Relaxed surfaces of SnGeO3 (R-3)

Miller indices refer to the conventional cell with roughly a = 5.0 Å, c = 20.5 Å. A slab's termination, or an adsorbate's site, needn't be the most stable one. Unless it was free, the lattice is the bulk crystal's, which may come from another functional.

A (0001) slab (4 Ge, 12 O and 4 Sn atoms), relaxed in r2SCAN+rVV10:
20
Lattice="4.9857 0 0 -2.4928 4.3177 0 0 0 25.7162" pbc="T T F"
Sn 0 0 7.228
O -0.908 1.574 8.368
O 1.584 2.745 8.368
O -0.676 4.317 8.368
Ge 2.493 1.439 9.401
Ge 0 2.878 9.402
O 3.169 0.002 10.434
O 0.909 1.572 10.434
O 3.4 2.744 10.434
Sn 0 0 11.574
Sn 0 2.878 14.143
O 1.586 0.134 15.282
O 4.076 1.306 15.282
O 1.816 2.877 15.282
Ge 0 0 16.314
Ge 2.493 1.439 16.315
O 3.402 0.134 17.348
O 0.908 1.305 17.348
O 3.169 2.879 17.348
Sn 0 2.878 18.488

A (0001) slab (6 Ge, 18 O and 6 Sn atoms), relaxed in r2SCAN+rVV10 with the first 10 atoms held:
30
Lattice="4.9857 0 0 -2.4928 4.3177 0 0 0 32.7397" pbc="T T F"
Sn 0 2.878 14.164
O 1.582 0.141 15.316
O 4.072 1.3 15.316
O 1.824 2.877 15.316
Ge 0 0 16.369
Ge 2.493 1.439 16.371
O 3.406 0.139 17.424
O 0.91 1.298 17.424
O 3.162 2.88 17.424
Sn 0 2.878 18.576
Sn 0 0 7.228
O -0.908 1.574 8.368
O 1.584 2.745 8.368
O -0.676 4.317 8.368
Ge 2.493 1.439 9.401
Ge 0 2.878 9.402
O 3.169 0.002 10.434
O 0.909 1.572 10.434
O 3.4 2.744 10.434
Sn 0 0 11.574
Sn 2.493 1.439 21.166
O -0.677 1.438 22.305
O 1.586 3.013 22.305
O -0.909 4.185 22.305
Ge 0 0 23.339
Ge 0 2.878 23.337
O 0.676 1.44 24.372
O -1.584 3.012 24.372
O 0.908 4.183 24.372
Sn 2.493 1.439 25.511
